Relaxed structures from a DFT study of Ta(CH3O)5(NH3) adsorbed on N-terminated ε-TaN(10-11)

They can include metastable forms and reference structures, such as a clean host or a free molecule. Learned potentials proposed many of the starting structures, and made any amorphous part.

A slab (C5H18N85O5Ta85), relaxed in rev-vdW-DF2 with the first 98 atoms held:
198
Lattice="14.9646 0 0 -5.2147 13.088 0 0 0 27.5" pbc="T T F"
N 11.251 1.442 6
N 1.955 3.312 6
N 7.623 5.182 6
N -1.673 7.051 6
N 3.996 8.921 6
N 9.664 10.791 6
N 0.368 12.661 6
Ta 7.607 0.112 6.553
Ta 13.276 1.981 6.553
Ta 3.98 3.851 6.553
Ta 9.648 5.721 6.553
Ta 0.352 7.59 6.553
Ta 6.02 9.46 6.553
Ta -3.276 11.33 6.553
N 3.023 0.073 6.961
Ta 1.599 1.541 6.961
N 8.692 1.943 6.961
Ta 7.267 3.411 6.961
N -0.604 3.812 6.961
Ta -2.029 5.281 6.961
N 5.064 5.682 6.961
Ta 3.64 7.15 6.961
N 10.732 7.552 6.961
Ta 9.308 9.02 6.961
N 1.436 9.422 6.961
Ta 0.012 10.89 6.961
N 7.105 11.291 6.961
Ta 5.68 12.76 6.961
Ta 4.886 1.101 7.369
Ta 10.555 2.971 7.369
Ta 1.259 4.841 7.369
Ta 6.927 6.711 7.369
Ta -2.369 8.58 7.369
Ta 3.3 10.45 7.369
Ta 8.968 12.32 7.369
N -0.182 1.239 7.922
N 5.487 3.109 7.922
N 11.155 4.979 7.922
N 1.859 6.848 7.922
N 7.527 8.718 7.922
N -1.769 10.588 7.922
N 3.9 12.457 7.922
N 6.716 0.673 8.447
N 12.385 2.542 8.447
N 3.089 4.412 8.447
N 8.757 6.282 8.447
N -0.539 8.151 8.447
N 5.129 10.021 8.447
N -4.167 11.891 8.447
Ta 8.741 1.212 9
Ta -0.555 3.081 9
Ta 5.113 4.951 9
Ta 10.782 6.821 9
Ta 1.486 8.69 9
Ta 7.154 10.56 9
Ta -2.142 12.43 9
Ta 12.029 0.772 9.408
N 4.157 1.173 9.408
Ta 2.733 2.641 9.408
N 9.826 3.043 9.408
Ta 8.401 4.511 9.408
N 0.529 4.912 9.408
Ta -0.895 6.381 9.408
N 6.198 6.782 9.408
Ta 4.773 8.251 9.408
N -3.098 8.652 9.408
Ta 10.442 10.12 9.408
N 2.57 10.521 9.408
Ta 1.146 11.99 9.408
N 8.239 12.391 9.408
Ta 0.352 0.332 9.816
Ta 6.02 2.201 9.816
Ta 11.689 4.071 9.816
Ta 2.393 5.941 9.816
Ta 8.061 7.811 9.816
Ta -1.235 9.68 9.816
Ta 4.433 11.55 9.816
N 10.248 0.469 10.369
N 0.952 2.339 10.369
N 6.62 4.209 10.369
N 12.289 6.078 10.369
N 2.993 7.948 10.369
N 8.661 9.818 10.369
N -0.635 11.688 10.369
N 7.85 1.772 10.894
N -1.446 3.642 10.894
N 4.223 5.512 10.894
N 9.891 7.382 10.894
N 0.595 9.251 10.894
N 6.263 11.121 10.894
N -3.033 12.991 10.894
Ta 4.206 0.442 11.447
Ta 9.875 2.312 11.447
Ta 0.579 4.181 11.447
Ta 6.247 6.051 11.447
Ta -3.049 7.921 11.447
Ta 2.619 9.79 11.447
Ta 8.288 11.66 11.447
Ta 13.174 1.87 11.838
Ta 9.55 5.606 11.848
N 1.655 6.016 11.824
N 14.588 0.402 11.857
N 5.29 2.272 11.858
Ta 3.873 3.742 11.86
N 10.97 4.145 11.858
Ta 0.24 7.477 11.851
N 7.332 7.874 11.859
Ta 5.921 9.344 11.852
N -1.957 9.744 11.858
Ta -3.373 11.215 11.854
N 3.708 11.611 11.859
Ta 2.298 13.085 11.853
Ta 1.493 1.437 12.266
Ta 7.155 3.302 12.265
Ta 12.832 5.188 12.289
Ta 3.53 7.034 12.255
Ta 9.194 8.906 12.269
Ta -0.099 10.785 12.262
Ta 5.567 12.646 12.266
N 11.395 1.575 12.786
N 2.09 3.44 12.797
N 7.765 5.315 12.789
N -1.538 7.179 12.82
N 4.136 9.054 12.796
N 9.803 10.918 12.794
N 0.51 12.803 12.794
N 8.976 2.834 13.339
N 5.347 6.556 13.343
N 11.018 8.433 13.343
N 1.718 10.323 13.325
N 7.384 12.171 13.333
N 3.311 0.972 13.364
N -0.331 4.665 13.378
Ta 5.38 1.62 13.936
Ta 11.068 3.479 13.938
Ta 1.724 5.319 13.87
Ta 7.41 7.205 13.933
Ta -1.847 9.07 13.923
Ta 3.79 10.951 13.939
Ta 9.452 12.821 13.924
Ta 1.337 8.523 14.239
Ta 8.564 1.038 14.27
N 0.776 1.52 14.295
N 6.408 3.454 14.32
Ta 4.884 4.78 14.285
N 12.101 5.313 14.324
Ta 10.592 6.633 14.266
N 2.805 7.147 14.268
N 8.468 9.029 14.323
Ta 6.966 10.375 14.272
N -0.818 10.905 14.314
Ta -2.327 12.244 14.263
N 4.844 12.77 14.325
Ta -0.659 2.917 14.458
Ta 11.944 0.741 14.589
Ta 8.313 4.482 14.592
Ta 4.677 8.199 14.608
Ta 10.369 10.082 14.593
Ta 1.071 11.968 14.591
Ta 2.625 2.566 14.668
Ta -0.87 6.297 14.748
N -0.399 8.204 15.124
N 6.806 0.711 15.155
N 12.408 2.545 15.156
N 8.843 6.302 15.165
N 5.214 10.03 15.159
N -4.08 11.907 15.154
N 3.082 4.532 15.264
O -0.313 3.273 16.483
O 2.194 2.551 16.687
O -0.614 5.794 16.668
Ta 1.478 4.618 16.771
H 3.846 7.143 16.771
H 0.791 1.022 16.987
O 1.921 6.472 17.216
H 2.658 8.384 17.331
H 12.816 3.666 17.404
H 2.46 0.691 17.537
C 1.676 1.461 17.467
H 13.369 1.969 17.467
C 13.694 3.017 17.531
H 4.24 5.065 17.452
H -2.091 6.962 17.548
C 2.976 7.335 17.466
H 3.855 3.484 17.729
C -1.103 6.536 17.786
N 3.538 4.448 17.876
H -0.405 7.359 18.012
H 1.414 1.839 18.466
H -0.79 3.206 18.496
H 3.378 7.228 18.493
O 0.913 4.355 18.66
H -1.191 5.867 18.653
H 3.496 4.634 18.882
H 1.463 6.082 19.679
C 1.202 5.021 19.854
H 2.036 4.539 20.406
H 0.325 4.994 20.527

A slab (C5H18N85O5Ta85), relaxed in rev-vdW-DF2 with the first 98 atoms held:
198
Lattice="14.9646 0 0 -5.2147 13.088 0 0 0 27.5" pbc="T T F"
N 11.251 1.442 6
N 1.955 3.312 6
N 7.623 5.182 6
N -1.673 7.051 6
N 3.996 8.921 6
N 9.664 10.791 6
N 0.368 12.661 6
Ta 7.607 0.112 6.553
Ta 13.276 1.981 6.553
Ta 3.98 3.851 6.553
Ta 9.648 5.721 6.553
Ta 0.352 7.59 6.553
Ta 6.02 9.46 6.553
Ta -3.276 11.33 6.553
N 3.023 0.073 6.961
Ta 1.599 1.541 6.961
N 8.692 1.943 6.961
Ta 7.267 3.411 6.961
N -0.604 3.812 6.961
Ta -2.029 5.281 6.961
N 5.064 5.682 6.961
Ta 3.64 7.15 6.961
N 10.732 7.552 6.961
Ta 9.308 9.02 6.961
N 1.436 9.422 6.961
Ta 0.012 10.89 6.961
N 7.105 11.291 6.961
Ta 5.68 12.76 6.961
Ta 4.886 1.101 7.369
Ta 10.555 2.971 7.369
Ta 1.259 4.841 7.369
Ta 6.927 6.711 7.369
Ta -2.369 8.58 7.369
Ta 3.3 10.45 7.369
Ta 8.968 12.32 7.369
N -0.182 1.239 7.922
N 5.487 3.109 7.922
N 11.155 4.979 7.922
N 1.859 6.848 7.922
N 7.527 8.718 7.922
N -1.769 10.588 7.922
N 3.9 12.457 7.922
N 6.716 0.673 8.447
N 12.385 2.542 8.447
N 3.089 4.412 8.447
N 8.757 6.282 8.447
N -0.539 8.151 8.447
N 5.129 10.021 8.447
N -4.167 11.891 8.447
Ta 8.741 1.212 9
Ta -0.555 3.081 9
Ta 5.113 4.951 9
Ta 10.782 6.821 9
Ta 1.486 8.69 9
Ta 7.154 10.56 9
Ta -2.142 12.43 9
Ta 12.029 0.772 9.408
N 4.157 1.173 9.408
Ta 2.733 2.641 9.408
N 9.826 3.043 9.408
Ta 8.401 4.511 9.408
N 0.529 4.912 9.408
Ta -0.895 6.381 9.408
N 6.198 6.782 9.408
Ta 4.773 8.251 9.408
N -3.098 8.652 9.408
Ta 10.442 10.12 9.408
N 2.57 10.521 9.408
Ta 1.146 11.99 9.408
N 8.239 12.391 9.408
Ta 0.352 0.332 9.816
Ta 6.02 2.201 9.816
Ta 11.689 4.071 9.816
Ta 2.393 5.941 9.816
Ta 8.061 7.811 9.816
Ta -1.235 9.68 9.816
Ta 4.433 11.55 9.816
N 10.248 0.469 10.369
N 0.952 2.339 10.369
N 6.62 4.209 10.369
N 12.289 6.078 10.369
N 2.993 7.948 10.369
N 8.661 9.818 10.369
N -0.635 11.688 10.369
N 7.85 1.772 10.894
N -1.446 3.642 10.894
N 4.223 5.512 10.894
N 9.891 7.382 10.894
N 0.595 9.251 10.894
N 6.263 11.121 10.894
N -3.033 12.991 10.894
Ta 4.206 0.442 11.447
Ta 9.875 2.312 11.447
Ta 0.579 4.181 11.447
Ta 6.247 6.051 11.447
Ta -3.049 7.921 11.447
Ta 2.619 9.79 11.447
Ta 8.288 11.66 11.447
Ta 3.879 3.741 11.839
Ta 0.252 7.477 11.847
N 7.325 7.883 11.827
N 14.592 0.393 11.859
Ta 13.182 1.867 11.853
N 5.292 2.272 11.857
N 10.957 4.144 11.857
Ta 9.538 5.613 11.861
N 1.672 6.015 11.857
Ta 5.911 9.347 11.852
N -1.963 9.744 11.857
Ta -3.375 11.214 11.852
N 3.712 11.614 11.857
Ta 2.296 13.085 11.854
Ta 1.487 1.429 12.267
Ta 7.162 3.307 12.263
Ta 12.822 5.174 12.265
Ta 3.534 7.056 12.286
Ta 9.197 8.901 12.261
Ta -0.102 10.776 12.268
Ta 5.571 12.654 12.263
N 11.394 1.585 12.793
N 2.1 3.447 12.789
N 7.754 5.309 12.797
N -1.533 7.185 12.789
N 4.129 9.05 12.816
N 9.804 10.921 12.795
N 0.506 12.788 12.793
N 3.305 0.958 13.335
N -0.322 4.705 13.34
N 11.015 8.423 13.347
N 1.723 10.304 13.342
N 7.388 12.189 13.329
N 8.983 2.84 13.361
N 5.334 6.53 13.375
Ta 5.373 1.604 13.924
Ta 11.052 3.493 13.934
Ta 1.771 5.352 13.939
Ta 7.384 7.187 13.878
Ta -1.886 9.078 13.931
Ta 3.822 10.94 13.923
Ta 9.46 12.823 13.937
Ta 7.009 10.386 14.246
Ta 8.557 1.023 14.26
N 0.766 1.552 14.328
Ta -0.73 2.908 14.27
N 6.452 3.386 14.288
N 12.069 5.335 14.321
Ta 10.533 6.649 14.294
N 2.794 7.183 14.316
Ta 1.29 8.504 14.262
N 8.477 9.013 14.288
N -0.826 10.899 14.323
Ta -2.327 12.247 14.27
N 4.852 12.774 14.314
Ta 5.018 4.788 14.469
Ta 11.956 0.751 14.59
Ta 2.649 2.618 14.59
Ta -0.984 6.353 14.592
Ta 10.359 10.077 14.6
Ta 1.074 11.952 14.591
Ta 8.303 4.425 14.668
Ta 4.79 8.168 14.728
N 5.266 10.072 15.128
N 6.805 0.688 15.154
N 12.476 2.583 15.154
N 3.116 4.427 15.165
N -0.458 8.172 15.165
N -4.079 11.903 15.159
N 8.723 6.391 15.275
O 5.426 4.966 16.505
O 4.923 7.519 16.605
O 7.963 4.343 16.681
Ta 7.094 6.421 16.789
H 6.732 2.686 17.034
O 7.512 8.26 17.227
H 4.493 3.303 17.323
H 2.993 7.196 17.312
H 6.233 9.87 17.439
H 8.442 2.524 17.527
C 7.585 3.217 17.478
C 4.614 4.377 17.536
H 3.619 4.843 17.545
H 9.674 7.148 17.51
H 9.661 5.488 17.611
C 3.944 7.648 17.641
N 9.157 6.341 17.874
H 3.778 8.715 17.864
C 6.914 9.244 18.041
H 7.324 3.562 18.49
H 5.107 4.518 18.502
H 4.308 7.132 18.54
H 7.698 9.889 18.473
O 6.451 6.164 18.65
H 9.123 6.412 18.895
H 6.329 8.792 18.861
C 6.949 6.337 19.943
H 7.567 7.252 20.047
H 7.559 5.468 20.266
H 6.113 6.429 20.66

A slab (C5H18N85O5Ta85), relaxed in rev-vdW-DF2 with the first 98 atoms held:
198
Lattice="14.9646 0 0 -5.2147 13.088 0 0 0 27.5" pbc="T T F"
N 11.251 1.442 6
N 1.955 3.312 6
N 7.623 5.182 6
N -1.673 7.051 6
N 3.996 8.921 6
N 9.664 10.791 6
N 0.368 12.661 6
Ta 7.607 0.112 6.553
Ta 13.276 1.981 6.553
Ta 3.98 3.851 6.553
Ta 9.648 5.721 6.553
Ta 0.352 7.59 6.553
Ta 6.02 9.46 6.553
Ta -3.276 11.33 6.553
N 3.023 0.073 6.961
Ta 1.599 1.541 6.961
N 8.692 1.943 6.961
Ta 7.267 3.411 6.961
N -0.604 3.812 6.961
Ta -2.029 5.281 6.961
N 5.064 5.682 6.961
Ta 3.64 7.15 6.961
N 10.732 7.552 6.961
Ta 9.308 9.02 6.961
N 1.436 9.422 6.961
Ta 0.012 10.89 6.961
N 7.105 11.291 6.961
Ta 5.68 12.76 6.961
Ta 4.886 1.101 7.369
Ta 10.555 2.971 7.369
Ta 1.259 4.841 7.369
Ta 6.927 6.711 7.369
Ta -2.369 8.58 7.369
Ta 3.3 10.45 7.369
Ta 8.968 12.32 7.369
N -0.182 1.239 7.922
N 5.487 3.109 7.922
N 11.155 4.979 7.922
N 1.859 6.848 7.922
N 7.527 8.718 7.922
N -1.769 10.588 7.922
N 3.9 12.457 7.922
N 6.716 0.673 8.447
N 12.385 2.542 8.447
N 3.089 4.412 8.447
N 8.757 6.282 8.447
N -0.539 8.151 8.447
N 5.129 10.021 8.447
N -4.167 11.891 8.447
Ta 8.741 1.212 9
Ta -0.555 3.081 9
Ta 5.113 4.951 9
Ta 10.782 6.821 9
Ta 1.486 8.69 9
Ta 7.154 10.56 9
Ta -2.142 12.43 9
Ta 12.029 0.772 9.408
N 4.157 1.173 9.408
Ta 2.733 2.641 9.408
N 9.826 3.043 9.408
Ta 8.401 4.511 9.408
N 0.529 4.912 9.408
Ta -0.895 6.381 9.408
N 6.198 6.782 9.408
Ta 4.773 8.251 9.408
N -3.098 8.652 9.408
Ta 10.442 10.12 9.408
N 2.57 10.521 9.408
Ta 1.146 11.99 9.408
N 8.239 12.391 9.408
Ta 0.352 0.332 9.816
Ta 6.02 2.201 9.816
Ta 11.689 4.071 9.816
Ta 2.393 5.941 9.816
Ta 8.061 7.811 9.816
Ta -1.235 9.68 9.816
Ta 4.433 11.55 9.816
N 10.248 0.469 10.369
N 0.952 2.339 10.369
N 6.62 4.209 10.369
N 12.289 6.078 10.369
N 2.993 7.948 10.369
N 8.661 9.818 10.369
N -0.635 11.688 10.369
N 7.85 1.772 10.894
N -1.446 3.642 10.894
N 4.223 5.512 10.894
N 9.891 7.382 10.894
N 0.595 9.251 10.894
N 6.263 11.121 10.894
N -3.033 12.991 10.894
Ta 4.206 0.442 11.447
Ta 9.875 2.312 11.447
Ta 0.579 4.181 11.447
Ta 6.247 6.051 11.447
Ta -3.049 7.921 11.447
Ta 2.619 9.79 11.447
Ta 8.288 11.66 11.447
Ta 5.922 9.341 11.848
Ta 2.3 13.085 11.848
N 14.587 0.391 11.875
Ta 13.175 1.867 11.851
N 5.291 2.264 11.857
Ta 3.878 3.734 11.855
N 10.96 4.138 11.852
Ta 9.548 5.606 11.851
N 1.667 6.005 11.858
Ta 0.254 7.476 11.853
N 7.339 7.87 11.854
N -1.964 9.743 11.852
Ta -3.373 11.22 11.855
N 3.714 11.614 11.856
Ta 1.477 1.429 12.277
Ta 7.152 3.298 12.266
Ta 12.821 5.173 12.262
Ta 3.524 7.038 12.266
Ta 9.2 8.917 12.266
Ta -0.093 10.777 12.264
Ta 5.568 12.647 12.268
N 11.375 1.585 12.768
N 2.092 3.446 12.796
N 7.761 5.311 12.794
N -1.532 7.183 12.792
N 4.134 9.05 12.794
N 9.808 10.938 12.82
N 0.517 12.794 12.789
N 3.31 0.959 13.345
N 8.964 2.838 13.331
N -0.328 4.71 13.321
N 5.339 6.563 13.337
N 1.729 10.307 13.329
N 11.014 8.442 13.351
N 7.387 12.177 13.416
Ta 5.377 1.601 13.933
Ta 11.035 3.475 13.929
Ta 1.746 5.345 13.935
Ta 7.415 7.203 13.927
Ta -1.865 9.066 13.923
Ta 3.788 10.955 13.923
Ta 9.449 12.828 13.962
Ta 6.953 10.336 14.229
Ta 8.564 1.051 14.275
N 0.749 1.551 14.33
Ta -0.745 2.93 14.254
N 6.43 3.425 14.326
Ta 4.927 4.769 14.277
N 12.103 5.29 14.323
Ta 10.599 6.629 14.265
N 2.796 7.168 14.324
Ta 1.3 8.52 14.279
N 8.463 9.003 14.295
N -0.753 10.849 14.324
Ta -2.162 12.265 14.305
N 4.825 12.768 14.319
Ta 11.872 0.788 14.592
Ta 2.637 2.616 14.623
Ta 8.324 4.478 14.595
Ta -0.973 6.345 14.596
Ta 4.698 8.214 14.59
Ta 10.358 10.006 14.639
Ta 1.093 11.959 14.589
N -4.018 11.927 15.127
N 6.81 0.71 15.162
N 12.488 2.599 15.155
N 3.172 4.447 15.163
N 8.845 6.308 15.164
N -0.451 8.168 15.17
N 5.216 10.044 15.159
H 6.94 12.423 16.274
O 9.006 12.774 16.315
O -2.078 12.397 16.474
H 2.887 1.74 16.742
O 9.96 10.152 16.683
H 12.704 0.985 16.94
H 1.258 2.609 16.907
C 7.737 12.992 16.859
H -0.177 11.754 17.005
H 4.767 0.444 17.079
H 9.131 8.283 17.053
Ta -4.048 12.065 17.116
H -1.712 9.889 17.25
C -0.91 12.551 17.268
C 1.998 1.957 17.415
C 9.201 9.28 17.514
H 8.173 9.671 17.633
O 1.408 0.767 17.856
H 7.585 12.558 17.861
H -2.928 8.888 18.069
C -2.305 9.793 18.175
H 2.419 2.523 18.261
H -1.161 12.433 18.333
O -3.123 10.933 18.412
H 9.688 9.193 18.501
H -1.625 9.659 19.032
H 8.832 11.382 19.137
N 9.592 12.063 19.059
H 9.237 12.998 19.279
H -4.66 11.809 19.752
